Relaxed crystal structures

Rb2Cd3InAs4 (Cm), relaxed in r2SCAN+rVV10:
{"group": "Cm", "cell": {"a": 18.545, "b": 4.409, "c": 7.671, "beta": 114.38}, "sites": [["Rb", "2a", 0, 0, 0], ["Rb", "2a", 0.4982, 0, 0.4894], ["Cd", "2a", 0.1844, 0, 0.5209], ["Cd", "2a", 0.3032, 0, 0.9668], ["Cd", "2a", 0.688, 0, 0.0092], ["In", "2a", 0.8072, 0, 0.4666], ["As", "2a", 0.1358, 0, 0.7998], ["As", "2a", 0.358, 0, 0.6876], ["As", "2a", 0.645, 0, 0.3055], ["As", "2a", 0.857, 0, 0.1855]]}

RbCd4As3 (R-3m), relaxed in r2SCAN+rVV10:
{"group": "R-3m", "cell": {"a": 4.483, "c": 36.86}, "sites": [["Rb", "3a", 0, 0, 0], ["As", "3b", 0, 0, 0.5], ["As", "6c", 0, 0, 0.2694], ["Cd", "6c", 0, 0, 0.4135], ["Cd", "6c", 0, 0, 0.1976]]}

RbIn4 (I4/mmm), relaxed in r2SCAN+rVV10:
{"group": "I4/mmm", "cell": {"a": 4.873, "c": 12.707}, "sites": [["Rb", "2a", 0, 0, 0], ["In", "4d", 0, 0.5, 0.25], ["In", "4e", 0, 0, 0.3868]]}

RbIn8 (I4/mmm), relaxed in r2SCAN+rVV10:
{"group": "I4/mmm", "cell": {"a": 4.817, "c": 22.104}, "sites": [["Rb", "2a", 0, 0, 0], ["In", "4e", 0, 0, 0.4341], ["In", "8g", 0, 0.5, 0.1485], ["In", "4e", 0, 0, 0.2448]]}

Rb3In8 (I4/mmm), relaxed in r2SCAN+rVV10:
{"group": "I4/mmm", "cell": {"a": 4.818, "c": 31.291}, "sites": [["Rb", "2a", 0, 0, 0], ["Rb", "4e", 0, 0, 0.2947], ["In", "4e", 0, 0, 0.454], ["In", "8g", 0, 0.5, 0.1029], ["In", "4e", 0, 0, 0.1634]]}

RbCd6 (P-31m), relaxed in r2SCAN+rVV10:
{"group": "P-31m", "cell": {"a": 5.037, "c": 9.446}, "sites": [["Rb", "1a", 0, 0, 0], ["Cd", "6k", 0.3357, 0, 0.3505]]}

Rb2Cd3 (P-3), relaxed in r2SCAN+rVV10:
{"group": "P-3", "cell": {"a": 5.034, "c": 22.109}, "sites": [["Cd", "6g", 0.3355, 0, 0.4361], ["Rb", "2c", 0, 0, 0.2859], ["Rb", "2d", "1/3", "2/3", 0.0948]]}

RbIn3 (P4/nmm), relaxed in r2SCAN+rVV10:
{"group": "P4/nmm", "origin": 1, "cell": {"a": 4.884, "c": 21.694}, "sites": [["In", "2a", 0, 0, 0], ["In", "2c", 0, 0.5, 0.0795], ["Rb", "2c", 0, 0.5, 0.8539], ["In", "2c", 0, 0.5, 0.2119], ["In", "4f", 0, 0, 0.2919], ["In", "2c", 0, 0.5, 0.623], ["Rb", "2c", 0, 0.5, 0.4353]]}

Rb3In10 (I4/mmm), relaxed in r2SCAN+rVV10:
{"group": "I4/mmm", "cell": {"a": 4.671, "c": 39.352}, "sites": [["Rb", "2a", 0, 0, 0], ["In", "8g", 0, 0.5, 0.079], ["In", "4e", 0, 0, 0.1274], ["Rb", "4e", 0, 0, 0.3338], ["In", "4e", 0, 0, 0.2027], ["In", "4d", 0, 0.5, 0.25]]}

Rb3Cd4In6 (I4/mmm), relaxed in r2SCAN+rVV10:
{"group": "I4/mmm", "cell": {"a": 5.094, "c": 34.08}, "sites": [["Rb", "2a", 0, 0, 0], ["Cd", "8g", 0, 0.5, 0.0825], ["In", "4e", 0, 0, 0.117], ["Rb", "4e", 0, 0, 0.3358], ["In", "4e", 0, 0, 0.2023], ["In", "4d", 0, 0.5, 0.25]]}

Rb2CdIn4As (P4mm), relaxed in r2SCAN+rVV10:
{"group": "P4mm", "cell": {"a": 4.824, "c": 20.797}, "sites": [["In", "2c", 0.5, 0, 0], ["In", "1a", 0, 0, 0.0844], ["Rb", "1b", 0.5, 0.5, 0.156], ["In", "1a", 0, 0, 0.2235], ["In", "2c", 0.5, 0, 0.3076], ["In", "1b", 0.5, 0.5, 0.3982], ["Rb", "1a", 0, 0, 0.4587], ["Rb", "1b", 0.5, 0.5, 0.585], ["As", "1a", 0, 0, 0.6469], ["Cd", "2c", 0.5, 0, 0.7166], ["As", "1b", 0.5, 0.5, 0.7867], ["Rb", "1a", 0, 0, 0.849], ["In", "1b", 0.5, 0.5, 0.9177]]}

Rb2CdIn4As (P4mm), relaxed in r2SCAN:
{"group": "P4mm", "cell": {"a": 4.868, "c": 20.955}, "sites": [["In", "2c", 0.5, 0, 0], ["In", "1a", 0, 0, 0.084], ["Rb", "1b", 0.5, 0.5, 0.156], ["In", "1a", 0, 0, 0.2234], ["In", "2c", 0.5, 0, 0.3071], ["In", "1b", 0.5, 0.5, 0.3971], ["Rb", "1a", 0, 0, 0.4578], ["Rb", "1b", 0.5, 0.5, 0.5863], ["As", "1a", 0, 0, 0.649], ["Cd", "2c", 0.5, 0, 0.7177], ["As", "1b", 0.5, 0.5, 0.7871], ["Rb", "1a", 0, 0, 0.8494], ["In", "1b", 0.5, 0.5, 0.918]]}

Rb2In5As (P4/nmm), relaxed in r2SCAN:
{"group": "P4/nmm", "origin": 1, "cell": {"a": 4.983, "c": 20.33}, "sites": [["In", "2a", 0, 0, 0], ["In", "2c", 0, 0.5, 0.0828], ["Rb", "2c", 0, 0.5, 0.847], ["In", "2c", 0, 0.5, 0.2241], ["In", "4f", 0, 0, 0.3007], ["As", "2c", 0, 0.5, 0.6212], ["Rb", "2c", 0, 0.5, 0.4397]]}

Rb2CdIn4As (P4mm), relaxed in PBEsol:
{"group": "P4mm", "cell": {"a": 4.813, "c": 20.8}, "sites": [["In", "2c", 0.5, 0, 0], ["In", "1a", 0, 0, 0.0845], ["Rb", "1b", 0.5, 0.5, 0.1564], ["In", "1a", 0, 0, 0.2234], ["In", "2c", 0.5, 0, 0.3077], ["In", "1b", 0.5, 0.5, 0.398], ["Rb", "1a", 0, 0, 0.4576], ["Rb", "1b", 0.5, 0.5, 0.5859], ["As", "1a", 0, 0, 0.6476], ["Cd", "2c", 0.5, 0, 0.7167], ["As", "1b", 0.5, 0.5, 0.7864], ["Rb", "1a", 0, 0, 0.8484], ["In", "1b", 0.5, 0.5, 0.917]]}

Rb2CdIn4As (Pmmn), relaxed in PBEsol:
{"group": "Pmmn", "origin": 1, "cell": {"a": 4.886, "b": 4.713, "c": 20.728}, "sites": [["In", "2a", 0, 0, -0.0022], ["In", "2b", 0, 0.5, 0.0846], ["Rb", "2b", 0, 0.5, 0.8453], ["In", "2b", 0, 0.5, 0.2227], ["Cd", "2a", 0, 0, 0.3034], ["In", "2a", 0, 0, 0.6987], ["As", "2b", 0, 0.5, 0.6188], ["Rb", "2b", 0, 0.5, 0.4403]]}

Rb2CdIn4As (P4/nmm), relaxed in PBEsol:
{"group": "P4/nmm", "origin": 1, "cell": {"a": 4.802, "c": 20.855}, "sites": [["In", "2a", 0, 0, 0], ["In", "2c", 0, 0.5, 0.0855], ["Rb", "2c", 0, 0.5, 0.8475], ["Cd", "2c", 0, 0.5, 0.2202], ["In", "4f", 0, 0, 0.301], ["As", "2c", 0, 0.5, 0.6188], ["Rb", "2c", 0, 0.5, 0.4408]]}

Rb2CdIn4As (Pmmn), relaxed in r2SCAN+rVV10:
{"group": "Pmmn", "origin": 1, "cell": {"a": 4.897, "b": 4.729, "c": 20.7}, "sites": [["In", "2a", 0, 0, -0.0017], ["In", "2b", 0, 0.5, 0.0844], ["Rb", "2b", 0, 0.5, 0.8458], ["In", "2b", 0, 0.5, 0.2228], ["Cd", "2a", 0, 0, 0.303], ["In", "2a", 0, 0, 0.6987], ["As", "2b", 0, 0.5, 0.618], ["Rb", "2b", 0, 0.5, 0.4411]]}
